Relaxed structures from a DFT study of interstitial O in amorphous In-Ga oxide (In:Ga = 2:1)

They can include metastable forms and reference structures, such as a clean host or a free molecule. Learned potentials proposed many of the starting structures, and made any amorphous part.

A periodic cell (Ga24In48O109), relaxed in r2SCAN:
181
Lattice="13.2524 0 0 0 13.2524 0 0 0 13.2524" pbc="T T T"
O 9.829 6.756 0.066
O 13.151 0.932 0.178
O 6.598 11.011 0.176
O 10.506 2.227 0.558
O 12.011 4.616 0.6
Ga 0.549 5.283 0.627
Ga 12.278 2.687 0.652
O 4.854 9.024 0.693
O 11.699 11.431 0.68
In 4.066 0.253 0.81
Ga 10.223 5.01 0.76
Ga 3.842 7.446 0.774
O 1.8 3.962 0.902
O 9.389 9.609 0.863
O 1.062 10.264 0.885
O 3.277 11.639 1.019
O 7.4 6.829 1.268
O 8.393 12.795 1.312
Ga 12.431 12.946 1.317
O 2.723 1.678 1.496
In 3.736 3.925 1.631
O 4.533 5.925 1.555
In 0.944 8.334 1.777
O 7.562 2.548 1.944
In 9.193 7.817 1.911
In 9.918 11.327 1.911
In 9.35 1.27 2.113
O 0.798 6.271 2.116
Ga 1.757 11.436 2.084
In 6.636 11.493 2.232
O 12.908 2.521 2.389
O 3.014 8.26 2.381
O 5.397 13.235 2.386
O 9.677 5.31 2.459
Ga 6.038 6.54 2.458
O 11.275 7.77 2.609
O 0.54 12.775 2.621
O 11.062 13.243 2.55
In 1.412 1.555 3.167
O 4.701 3.054 3.205
O 8.25 10.682 3.25
Ga 4.236 9.182 3.389
In 6.254 1.612 3.475
O 5.73 7.993 3.528
In 8.291 4.259 3.605
O 0.329 9.391 3.6
O 5.253 10.697 3.594
O 2.611 10.975 3.592
O 10.056 2.666 3.735
O 6.416 5.218 3.686
Ga 11.795 9.086 3.783
O 10.979 10.747 3.751
Ga 11.887 2.933 3.894
In 1.092 5.156 3.931
O 8.872 7.594 3.941
O 8.726 0.317 4.108
In 10.788 6.243 4.089
O 12.268 4.701 4.23
In 4.091 12.378 4.248
O 3.35 5.49 4.262
Ga 4.886 4.449 4.44
In 12.093 12.54 4.353
O 2.738 0.707 4.518
O 1.588 3.212 4.522
O 12.533 1.383 4.812
O 7.485 2.746 4.814
O 5.781 0.153 4.892
In 7.281 8.31 4.941
In 9.042 11.578 4.931
O 0.906 6.921 5.022
Ga 9.035 1.808 5.139
O 9.45 5.091 5.241
O 3.512 8.914 5.173
In 1.575 10.213 5.231
O 11.415 8 5.341
In 2.877 6.993 5.625
O 0.161 11.701 5.747
In 2.982 2.308 5.894
O 4.742 3.461 5.937
O 10.72 12.245 6.056
O 8.905 9.787 6.189
O 3.2 11.517 6.173
O 7.038 6.559 6.269
O 6.352 9.431 6.352
Ga 8.716 5.874 6.688
In 13.131 7.606 6.74
Ga 10.273 8.697 6.695
In 6.191 0.133 6.842
In 12.806 1.472 6.849
O 9.831 1.731 6.78
In 4.435 9.944 6.811
O 8.115 12.282 6.759
O 1.394 9.01 7.014
O 4.221 1.052 7.258
O 4.065 6.554 7.27
O 1.548 1.422 7.415
O 1.449 5.767 7.389
Ga 7.464 10.579 7.37
O 12.197 3.349 7.457
Ga 9.856 13.2 7.466
O 9.367 7.38 7.587
O 11.809 9.225 7.63
In 12.429 11.508 7.585
Ga 5.863 6.433 7.666
O 5.676 11.565 7.696
In 2.743 12.849 7.7
O 6.973 1.707 7.846
O 12.022 6.205 7.826
In 5.244 2.916 7.941
Ga 13.201 4.825 7.955
O 11.762 0.25 8.096
O 3.162 3.594 8.087
O 9.223 4.826 8.151
O 6.229 4.736 8.284
In 10.331 3.032 8.442
Ga 2.974 5.437 8.375
O 1.15 11.62 8.614
O 3.897 9.665 8.796
O 6.123 7.535 9.109
In 1.719 9.595 9.099
O 7.44 10.149 9.145
O 11.005 11.114 9.094
O 9.158 0.043 9.155
In 1.839 2.592 9.336
In 10.506 6.17 9.327
O 0.621 4.27 9.578
Ga 11.456 9.424 9.595
In 7.629 4.552 9.739
In 5.378 11.09 9.727
O 3.567 12.673 9.683
In 7.49 1.143 9.801
O 8.768 2.825 9.849
In 8.002 8.261 9.775
O 3.905 5.659 9.918
O 2.263 7.749 9.908
O 10.169 8.17 9.98
O 5.552 2.477 10.089
In 4.332 7.822 10.196
O 13.148 9.113 10.22
O 0.856 1.08 10.303
O 11.06 4.04 10.323
O 8.533 6.274 10.513
In 10.556 12.498 10.525
O 6.265 12.813 10.605
In 1.651 12.429 10.691
O 12.079 6.388 10.823
In 4.494 0.902 10.986
O 11.027 1.199 11.035
O 3.012 2.828 11.086
Ga 12.772 4.578 11.072
In 4.589 4.272 11.261
O 4.857 9.778 11.328
O 1.813 10.497 11.406
O 12.756 12.29 11.356
Ga 12.74 0.996 11.541
In 0.927 7.498 11.45
O 6.668 4.485 11.651
O 10.96 9.819 11.688
In 9.816 2.718 11.763
O 7.883 8.976 11.823
O 9.092 11.853 11.856
O 8.046 1.519 12.014
O 13.114 2.948 12.124
O 0.866 5.522 12.111
O 6.059 7.388 12.064
In 11.122 7.74 12.091
O 2.827 0.354 12.234
O 4.685 6.846 12.169
Ga 9.23 10.121 12.357
In 7.767 6.131 12.54
In 12.92 10.429 12.459
Ga 6.174 9.331 12.649
In 7.373 12.808 12.602
In 1.914 2.263 12.805
O 5.644 0.865 12.876
In 3.163 10.032 12.923
O 8.912 4.263 12.956
O 12.912 8.267 13.045
O 2.342 7.981 13.067
In 6.794 2.79 13.174
O 4.775 3.427 13.197

A periodic cell (Ga24In48O109), relaxed in HSE06:
181
Lattice="13.2524 0 0 0 13.2524 0 0 0 13.2524" pbc="T T T"
O 9.836 6.762 0.064
O 13.135 0.925 0.194
O 6.589 11.043 0.19
O 10.496 2.23 0.567
O 12.009 4.604 0.619
Ga 0.542 5.276 0.623
Ga 12.27 2.677 0.651
O 4.847 9.063 0.673
O 11.682 11.44 0.705
In 4.061 0.251 0.8
O 1.843 3.994 0.842
Ga 10.221 5.008 0.754
Ga 3.879 7.467 0.767
O 9.377 9.621 0.894
O 1.046 10.241 0.927
O 3.236 11.657 1.004
O 7.42 6.788 1.276
O 8.406 12.811 1.303
Ga 12.42 12.951 1.34
O 2.724 1.688 1.466
In 3.763 3.947 1.583
O 4.548 5.943 1.553
In 0.996 8.318 1.81
O 7.549 2.537 1.928
In 9.189 7.814 1.904
In 9.906 11.342 1.931
In 9.345 1.275 2.118
O 0.807 6.26 2.117
Ga 1.745 11.438 2.096
In 6.626 11.515 2.236
O 12.919 2.52 2.386
O 3.049 8.265 2.382
O 5.389 13.247 2.375
O 9.672 5.292 2.454
Ga 6.055 6.532 2.466
O 11.253 7.764 2.612
O 0.54 12.784 2.623
O 11.058 13.249 2.571
In 1.43 1.568 3.136
O 4.69 3.083 3.178
O 8.242 10.741 3.254
Ga 4.253 9.165 3.42
In 6.229 1.631 3.458
O 5.756 7.998 3.522
In 8.279 4.264 3.596
O 0.337 9.344 3.62
O 5.23 10.709 3.575
O 2.592 10.985 3.606
O 10.058 2.669 3.73
O 6.403 5.216 3.705
O 10.989 10.749 3.746
Ga 11.794 9.087 3.764
Ga 11.888 2.933 3.883
In 1.092 5.156 3.946
O 8.852 7.601 3.929
O 8.735 0.329 4.116
In 10.781 6.237 4.069
O 12.266 4.702 4.211
In 4.078 12.376 4.248
O 3.335 5.511 4.297
Ga 4.854 4.453 4.439
In 12.071 12.553 4.372
O 2.743 0.714 4.481
O 1.595 3.207 4.509
O 12.508 1.393 4.827
O 7.483 2.745 4.781
O 5.754 0.178 4.875
In 9.023 11.599 4.94
In 7.276 8.285 4.96
Ga 9.036 1.823 5.132
O 0.904 6.886 5.067
O 9.441 5.095 5.218
O 3.511 8.894 5.191
In 1.567 10.216 5.233
O 11.409 8.006 5.319
In 2.858 6.982 5.686
O 0.135 11.682 5.74
In 2.978 2.277 5.879
O 4.711 3.45 5.932
O 10.697 12.255 6.054
O 8.889 9.794 6.18
O 3.189 11.52 6.177
O 7.05 6.563 6.305
O 6.339 9.446 6.324
Ga 8.73 5.868 6.672
In 13.097 7.637 6.718
Ga 10.271 8.723 6.659
In 6.173 0.122 6.817
In 12.818 1.516 6.845
O 9.802 1.76 6.791
In 4.429 9.952 6.805
O 8.092 12.282 6.752
O 1.381 9.002 7.001
O 4.206 1.036 7.238
O 4.084 6.527 7.291
O 1.549 1.423 7.414
O 1.494 5.741 7.42
Ga 7.447 10.58 7.354
O 12.204 3.377 7.46
O 9.423 7.363 7.524
Ga 9.863 13.23 7.456
O 11.791 9.262 7.6
In 12.446 11.537 7.59
Ga 5.875 6.414 7.698
O 5.661 11.569 7.684
In 2.745 12.843 7.713
O 6.937 1.676 7.843
O 12.061 6.23 7.832
In 5.24 2.9 7.93
Ga 13.225 4.845 7.971
O 11.771 0.273 8.054
O 3.187 3.566 8.144
O 9.246 4.846 8.158
O 6.237 4.714 8.309
Ga 3.009 5.405 8.401
In 10.346 3.055 8.453
O 1.161 11.605 8.616
O 3.892 9.669 8.777
O 9.165 0.032 9.145
O 6.125 7.527 9.132
In 1.722 9.575 9.077
O 7.404 10.142 9.123
O 11.088 11.136 9.132
In 10.478 6.258 9.258
In 1.828 2.581 9.357
O 0.607 4.248 9.589
Ga 11.476 9.422 9.576
In 7.66 4.56 9.743
In 5.379 11.09 9.711
O 3.559 12.664 9.687
In 7.492 1.133 9.782
O 8.757 2.816 9.825
In 7.97 8.294 9.834
O 2.3 7.775 9.943
O 10.131 8.232 9.934
O 3.909 5.652 9.957
O 5.535 2.445 10.083
In 4.346 7.824 10.209
O 13.16 9.023 10.15
O 0.856 1.06 10.315
O 11.069 3.91 10.352
O 8.525 6.3 10.506
In 10.536 12.488 10.531
O 6.273 12.808 10.592
In 1.652 12.405 10.705
O 11.944 6.323 10.791
In 4.501 0.872 10.985
O 11.025 1.137 11.103
O 3.008 2.817 11.089
Ga 12.732 4.557 11.065
In 4.619 4.208 11.213
O 4.871 9.791 11.311
O 1.793 10.478 11.433
O 12.794 12.264 11.395
In 0.971 7.536 11.472
Ga 12.748 0.962 11.563
O 6.683 4.478 11.631
O 10.981 9.781 11.713
In 9.821 2.694 11.753
O 7.888 9.03 11.836
O 9.099 11.839 11.863
O 8.041 1.514 11.996
O 13.132 2.937 12.143
O 0.765 5.575 12.103
O 6.095 7.419 12.115
In 11.148 7.711 12.082
O 2.835 0.353 12.225
O 4.744 6.908 12.174
Ga 9.265 10.118 12.385
In 7.772 6.111 12.54
In 12.907 10.431 12.519
Ga 6.176 9.372 12.645
In 7.385 12.808 12.6
In 1.914 2.264 12.792
O 5.642 0.849 12.869
O 8.928 4.263 12.935
In 3.155 10.037 12.931
O 12.926 8.271 13.02
O 2.36 7.983 13.088
In 6.803 2.771 13.161
O 4.815 3.441 13.176

A periodic cell (Ga24In48O109, charge -1, net moment 1 μB), relaxed in r2SCAN:
181
Lattice="13.2524 0 0 0 13.2524 0 0 0 13.2524" pbc="T T T"
O 9.771 6.79 0.069
O 13.161 0.932 0.152
O 6.685 10.902 0.178
O 10.493 2.135 0.524
Ga 12.229 2.689 0.623
O 11.972 4.616 0.583
Ga 0.529 5.245 0.604
Ga 10.17 5.046 0.706
O 11.729 11.433 0.686
In 4.042 0.215 0.819
O 4.769 9.089 0.786
O 9.518 9.609 0.832
O 1.764 3.908 0.878
Ga 3.706 7.547 0.869
O 1.042 10.14 0.917
O 3.219 11.617 1.028
O 7.28 7.348 1.199
O 7.069 5.079 1.288
O 8.396 12.799 1.276
Ga 12.431 12.964 1.308
O 4.364 5.947 1.435
O 2.731 1.664 1.501
In 3.732 3.88 1.556
In 9.219 7.869 1.923
In 0.635 8.308 1.943
In 9.904 11.354 1.877
O 7.574 2.497 1.974
In 9.344 1.252 2.119
O 0.785 6.234 2.095
Ga 1.72 11.358 2.085
In 6.591 11.425 2.201
Ga 5.987 6.413 2.277
O 2.784 8.304 2.323
O 12.873 2.496 2.356
O 9.677 5.373 2.427
O 5.377 13.195 2.408
O 11.34 7.804 2.635
O 0.537 12.74 2.605
O 11.066 13.239 2.551
In 1.377 1.537 3.132
O 4.717 3.149 3.199
O 8.253 10.726 3.203
In 8.123 4.338 3.412
O 5.55 7.905 3.381
Ga 4.115 9.156 3.354
In 6.221 1.614 3.473
O 5.216 10.64 3.586
O 2.594 10.9 3.587
O 10.051 2.692 3.692
O 0.222 9.433 3.715
O 6.323 5.404 3.845
O 10.923 10.777 3.763
Ga 11.871 2.928 3.87
In 1.099 5.158 3.943
O 8.828 7.663 3.944
Ga 11.683 9.115 3.894
O 8.674 0.374 4.104
In 10.747 6.207 4.098
O 12.258 4.691 4.221
In 4.086 12.336 4.222
O 3.265 5.555 4.362
In 12.084 12.545 4.352
O 2.704 0.648 4.46
O 1.597 3.189 4.468
Ga 4.813 4.527 4.481
O 7.439 2.834 4.745
O 12.547 1.387 4.793
In 7.041 8.07 4.837
O 5.676 0.23 4.922
In 9.014 11.608 4.904
O 0.818 6.905 5.04
Ga 8.99 1.914 5.089
O 9.321 5.114 5.177
O 3.475 8.856 5.173
In 1.568 10.211 5.268
O 11.311 7.965 5.369
In 2.99 2.232 5.808
In 2.754 6.981 5.823
O 0.153 11.716 5.754
O 4.649 3.479 5.952
O 10.705 12.293 6.03
O 3.196 11.505 6.156
O 6.376 9.402 6.253
O 8.966 9.904 6.258
O 6.936 6.53 6.358
O 9.787 1.778 6.736
Ga 8.646 5.865 6.673
Ga 10.201 8.693 6.739
O 8.083 12.339 6.715
In 12.819 1.481 6.838
In 13.05 7.596 6.753
In 4.46 9.917 6.772
In 6.167 0.16 6.856
O 1.394 8.934 6.984
O 4.178 1.071 7.28
Ga 7.472 10.572 7.305
O 1.568 1.462 7.383
O 12.21 3.359 7.427
O 4.003 6.605 7.44
Ga 9.803 13.246 7.409
O 1.426 5.848 7.474
O 9.284 7.373 7.6
O 11.789 9.212 7.611
O 5.694 11.544 7.634
In 12.398 11.529 7.577
In 2.733 12.825 7.699
O 6.917 1.762 7.838
O 11.961 6.176 7.828
Ga 5.795 6.465 7.8
In 5.162 2.965 7.958
Ga 13.194 4.837 7.961
O 11.729 0.279 8.071
O 9.187 4.817 8.124
O 3.194 3.798 8.334
In 10.324 3.038 8.402
O 6.157 4.757 8.397
O 1.132 11.575 8.582
Ga 2.879 5.68 8.702
O 3.873 9.752 8.754
In 1.78 9.521 9.038
O 9.127 0.038 9.114
O 7.444 10.14 9.086
O 11.06 11.081 9.12
O 6.066 7.588 9.211
In 1.849 2.607 9.334
In 10.465 6.152 9.344
O 0.622 4.294 9.585
Ga 11.507 9.379 9.593
In 7.656 4.553 9.748
O 2.346 7.572 9.74
In 5.421 11.018 9.683
O 3.53 12.638 9.671
In 7.447 1.148 9.789
O 8.76 2.798 9.816
In 7.996 8.261 9.765
O 10.183 8.168 9.966
O 5.498 2.37 10.084
O 13.221 8.97 10.113
O 0.814 1.067 10.226
O 11.052 4.026 10.246
O 3.898 5.665 10.278
O 8.518 6.286 10.527
In 10.524 12.488 10.48
O 6.289 12.761 10.54
In 4.393 7.719 10.6
In 1.605 12.396 10.649
O 12.044 6.354 10.837
In 4.471 0.774 11.009
O 11.02 1.173 10.987
O 2.97 2.71 11.129
Ga 12.74 4.559 11.058
In 4.622 4.025 11.227
In 0.992 7.446 11.369
O 4.869 9.834 11.371
O 1.744 10.461 11.412
O 12.748 12.278 11.35
Ga 12.731 0.98 11.5
O 6.655 4.498 11.609
In 9.804 2.659 11.723
O 11.031 9.777 11.686
O 7.912 8.948 11.809
O 9.106 11.834 11.845
O 7.972 1.553 12.033
O 13.056 2.933 12.095
O 0.857 5.503 12.095
In 11.143 7.708 12.118
O 2.74 0.259 12.24
O 5.804 7.375 12.154
Ga 9.248 10.094 12.331
In 7.568 6.245 12.539
O 2.792 7.914 12.543
In 12.946 10.42 12.487
In 7.358 12.787 12.592
Ga 6.167 9.193 12.715
O 5.579 0.678 12.837
In 1.857 2.173 12.821
O 8.987 4.245 12.821
In 3.202 10.079 12.856
O 13.006 8.183 13.031
In 6.957 3.044 13.249
O 4.842 3.29 13.204

A periodic cell (Ga24In48O109, charge -1, net moment 1 μB), relaxed in HSE06:
181
Lattice="13.2524 0 0 0 13.2524 0 0 0 13.2524" pbc="T T T"
O 9.81 6.787 0.053
O 13.125 0.926 0.189
O 6.681 10.918 0.189
O 10.464 2.217 0.563
Ga 12.224 2.683 0.631
O 11.974 4.613 0.591
Ga 0.525 5.25 0.582
Ga 10.167 5.029 0.696
O 11.693 11.425 0.711
In 4.009 0.205 0.808
O 1.837 3.974 0.777
O 4.787 9.115 0.775
Ga 3.768 7.558 0.899
O 9.464 9.6 0.881
O 0.997 10.119 0.976
O 3.165 11.616 0.991
O 7.324 7.139 1.177
O 8.426 12.794 1.255
Ga 12.418 12.945 1.332
O 4.412 5.949 1.442
O 2.722 1.687 1.473
In 3.775 3.887 1.502
O 7.031 4.861 1.464
In 9.204 7.819 1.904
In 9.882 11.347 1.901
O 7.546 2.393 1.951
In 0.709 8.289 1.984
In 9.342 1.245 2.122
O 0.794 6.221 2.092
Ga 1.71 11.356 2.095
In 6.575 11.434 2.202
Ga 6.013 6.387 2.321
O 2.833 8.297 2.349
O 12.904 2.527 2.357
O 9.669 5.365 2.417
O 5.34 13.186 2.395
O 11.314 7.794 2.636
O 0.539 12.745 2.607
O 11.067 13.246 2.569
In 1.391 1.55 3.112
O 4.712 3.177 3.173
O 8.23 10.783 3.226
In 6.194 1.627 3.439
In 8.123 4.351 3.445
O 5.598 7.927 3.366
Ga 4.142 9.148 3.392
O 5.199 10.656 3.586
O 2.583 10.912 3.597
O 10.058 2.697 3.688
O 0.234 9.38 3.743
O 10.93 10.783 3.764
Ga 11.874 2.937 3.858
O 6.307 5.418 3.915
O 8.802 7.66 3.922
Ga 11.682 9.119 3.864
In 1.099 5.153 3.958
O 8.717 0.375 4.119
In 10.754 6.208 4.07
O 12.259 4.701 4.205
In 4.077 12.35 4.212
O 2.714 0.669 4.429
O 3.245 5.564 4.393
In 12.06 12.568 4.372
O 1.596 3.185 4.472
Ga 4.782 4.525 4.486
O 7.444 2.823 4.713
O 12.525 1.404 4.806
In 7.052 8.077 4.85
O 5.677 0.243 4.889
In 9.009 11.633 4.917
Ga 9.002 1.923 5.079
O 0.821 6.865 5.092
O 9.336 5.117 5.155
O 3.484 8.848 5.192
O 11.309 7.984 5.345
In 1.562 10.234 5.272
O 0.131 11.712 5.747
In 2.974 2.213 5.814
O 4.623 3.461 5.948
In 2.747 6.985 5.854
O 10.696 12.302 6.042
O 3.183 11.527 6.146
O 6.369 9.416 6.24
O 8.949 9.925 6.256
O 6.972 6.552 6.38
Ga 8.667 5.857 6.647
O 9.767 1.814 6.747
In 13.026 7.652 6.726
Ga 10.21 8.736 6.7
In 4.464 9.956 6.745
O 8.08 12.357 6.717
In 6.163 0.167 6.815
In 12.822 1.545 6.832
O 1.39 8.943 6.974
O 4.17 1.05 7.256
Ga 7.455 10.596 7.292
Ga 9.81 0.032 7.401
O 1.558 1.456 7.392
O 12.209 3.411 7.42
O 4.034 6.557 7.427
O 1.484 5.824 7.52
O 9.348 7.361 7.514
O 11.78 9.27 7.581
O 5.692 11.57 7.605
In 12.418 11.585 7.586
In 2.74 12.819 7.716
O 6.894 1.743 7.83
O 12.015 6.226 7.83
Ga 5.821 6.454 7.8
In 5.17 2.944 7.944
O 11.736 0.325 8.038
Ga 13.217 4.869 7.978
O 9.217 4.842 8.131
O 3.206 3.715 8.344
In 10.334 3.058 8.42
O 6.167 4.743 8.4
O 1.142 11.578 8.59
Ga 2.955 5.571 8.657
O 3.861 9.833 8.703
In 1.788 9.53 9.025
O 9.141 0.06 9.11
O 7.402 10.166 9.072
In 10.412 6.293 9.225
O 6.067 7.595 9.199
O 11.168 11.122 9.178
In 1.82 2.58 9.36
O 0.599 4.261 9.592
Ga 11.533 9.389 9.574
In 5.398 11.055 9.659
O 3.516 12.657 9.686
In 7.44 1.153 9.774
O 8.73 2.807 9.804
In 7.664 4.566 9.754
O 2.431 7.683 9.814
In 7.96 8.327 9.786
O 10.123 8.276 9.87
O 5.499 2.368 10.08
O 13.223 8.87 10.051
O 0.791 1.046 10.255
O 11.084 3.777 10.308
O 3.883 5.645 10.267
O 8.496 6.336 10.466
In 10.457 12.462 10.495
O 6.292 12.775 10.508
In 4.423 7.705 10.586
In 1.609 12.377 10.682
O 11.813 6.228 10.787
In 4.473 0.779 11.012
Ga 12.686 4.518 11.042
O 2.977 2.711 11.117
O 10.981 1.045 11.173
In 4.641 4.01 11.21
O 4.87 9.859 11.348
In 1.088 7.511 11.401
O 1.735 10.427 11.433
O 12.816 12.236 11.42
Ga 12.726 0.923 11.547
O 6.653 4.56 11.609
In 9.799 2.642 11.722
O 11.041 9.704 11.729
O 7.91 8.921 11.84
O 9.062 11.759 11.826
O 7.953 1.557 12.031
O 13.092 2.921 12.13
O 0.716 5.586 12.061
O 5.797 7.411 12.142
In 11.22 7.65 12.119
O 2.726 0.282 12.234
Ga 9.27 10.044 12.37
In 7.597 6.32 12.461
In 12.93 10.41 12.548
O 2.807 7.914 12.618
In 7.36 12.785 12.593
Ga 6.154 9.237 12.694
O 5.544 0.588 12.818
In 1.853 2.191 12.799
O 8.959 4.269 12.805
In 3.217 10.07 12.842
O 13.044 8.184 13.007
O 4.884 3.268 13.17
In 6.999 3.078 13.251

A periodic cell (Ga24In48O109, charge -2), relaxed in r2SCAN:
181
Lattice="13.2524 0 0 0 13.2524 0 0 0 13.2524" pbc="T T T"
O 13.177 0.957 0.148
In 6.982 3.175 0.088
O 9.753 6.812 0.106
O 6.73 10.841 0.229
O 10.512 2.093 0.534
Ga 12.23 2.702 0.623
O 11.983 4.622 0.588
Ga 0.541 5.251 0.593
O 11.695 11.527 0.634
Ga 10.185 5.07 0.709
In 3.995 0.193 0.835
O 4.701 9.08 0.832
O 9.636 9.644 0.794
O 1.789 3.926 0.875
Ga 3.615 7.548 0.913
O 0.908 10.144 0.992
O 3.158 11.593 0.993
O 7.195 7.737 1.094
O 7.076 5.106 1.186
O 8.391 12.803 1.285
Ga 12.431 13.011 1.316
O 4.367 5.964 1.396
O 2.717 1.665 1.514
In 3.77 3.901 1.533
In 9.14 7.973 1.9
In 9.918 11.383 1.868
O 7.589 2.467 2.018
In 0.558 8.306 1.973
In 9.346 1.248 2.14
O 0.775 6.235 2.09
Ga 6.069 6.464 2.115
Ga 1.692 11.345 2.087
In 6.599 11.433 2.223
O 12.878 2.506 2.357
O 9.685 5.32 2.429
O 2.715 8.302 2.367
O 5.353 13.194 2.417
O 11.072 -0.001 2.575
O 11.321 7.832 2.633
O 0.532 12.757 2.613
In 1.379 1.546 3.152
O 4.736 3.168 3.189
O 8.281 10.723 3.192
O 5.511 7.874 3.341
Ga 4.114 9.149 3.325
In 8.085 4.329 3.355
In 6.215 1.61 3.493
O 5.207 10.638 3.587
O 2.581 10.927 3.59
O 10.063 2.678 3.708
O 6.338 5.459 3.772
O 0.202 9.419 3.777
O 10.932 10.792 3.763
Ga 11.875 2.939 3.875
In 1.097 5.163 3.938
O 8.781 7.631 3.9
Ga 11.659 9.119 3.919
O 8.675 0.373 4.128
In 10.708 6.21 4.07
O 12.252 4.706 4.214
In 4.084 12.34 4.229
Ga 4.842 4.569 4.449
O 3.267 5.561 4.361
In 12.101 12.553 4.357
O 2.726 0.674 4.471
O 1.594 3.202 4.484
O 12.57 1.397 4.794
O 7.434 2.849 4.753
In 6.973 7.956 4.81
O 5.705 0.198 4.929
In 9.029 11.606 4.904
O 0.818 6.898 5.043
Ga 8.985 1.931 5.098
O 9.305 5.108 5.165
O 3.482 8.859 5.163
In 1.577 10.21 5.272
O 11.281 7.945 5.369
In 3.006 2.269 5.814
In 2.756 6.986 5.822
O 0.175 11.735 5.761
O 4.679 3.509 5.93
O 10.721 12.297 6.033
O 6.394 9.349 6.236
O 3.211 11.504 6.157
O 8.994 9.909 6.263
O 6.916 6.466 6.362
O 9.788 1.78 6.743
Ga 8.643 5.832 6.675
In 13.044 7.594 6.744
O 8.099 12.323 6.722
In 12.833 1.485 6.841
Ga 10.192 8.669 6.754
In 4.484 9.91 6.756
In 6.182 0.138 6.87
O 1.401 8.921 6.976
O 4.194 1.072 7.264
Ga 7.487 10.535 7.29
O 1.583 1.465 7.377
O 12.218 3.361 7.424
O 4.006 6.603 7.442
Ga 9.803 13.245 7.408
O 1.43 5.854 7.479
O 9.266 7.349 7.599
O 11.79 9.205 7.599
O 5.721 11.511 7.631
In 12.402 11.533 7.571
In 2.738 12.828 7.693
O 6.928 1.751 7.839
O 11.963 6.18 7.836
Ga 5.792 6.447 7.822
In 5.177 2.962 7.944
Ga 13.197 4.84 7.962
O 11.736 0.287 8.073
O 9.185 4.793 8.13
O 3.198 3.797 8.308
In 10.333 3.018 8.423
O 6.161 4.744 8.431
O 1.133 11.565 8.575
Ga 2.883 5.685 8.712
O 3.88 9.762 8.734
In 1.798 9.507 9.02
O 9.14 0.051 9.118
O 7.47 10.11 9.075
O 11.062 11.08 9.104
O 6.071 7.58 9.219
In 1.858 2.614 9.331
In 10.467 6.136 9.354
O 0.633 4.306 9.585
Ga 11.519 9.381 9.588
In 5.47 10.957 9.699
O 3.506 12.642 9.665
In 7.439 1.144 9.804
O 8.762 2.783 9.842
In 7.675 4.553 9.775
O 2.367 7.571 9.755
In 7.996 8.241 9.804
O 10.195 8.163 9.952
O 5.479 2.336 10.071
O 13.239 8.954 10.073
O 0.8 1.076 10.198
O 11.066 4.036 10.214
O 3.911 5.649 10.281
In 10.546 12.492 10.472
O 6.303 12.737 10.508
O 8.54 6.278 10.556
In 4.416 7.706 10.641
In 1.589 12.398 10.643
O 12.025 6.356 10.865
In 4.463 0.741 11.006
O 11.024 1.187 10.977
O 2.96 2.725 11.124
Ga 12.738 4.568 11.051
In 4.643 3.999 11.225
O 12.739 12.298 11.336
In 0.981 7.465 11.372
O 4.9 9.794 11.382
Ga 12.738 1.003 11.495
O 1.72 10.474 11.453
O 6.657 4.493 11.607
O 11.048 9.803 11.645
In 9.768 2.605 11.76
O 7.958 8.941 11.818
O 9.105 11.86 11.831
O 7.909 1.569 12.088
O 13.054 2.95 12.09
O 0.863 5.512 12.086
In 11.108 7.729 12.12
O 2.703 0.274 12.233
O 5.816 7.34 12.162
Ga 9.26 10.121 12.311
In 12.934 10.443 12.51
In 7.576 6.239 12.608
O 2.764 7.922 12.556
In 7.344 12.764 12.603
O 5.513 0.506 12.815
In 1.867 2.189 12.826
O 9.044 4.239 12.81
In 3.281 10.083 12.792
O 12.974 8.188 13.021
Ga 6.288 9.029 12.97
O 4.839 3.203 13.191
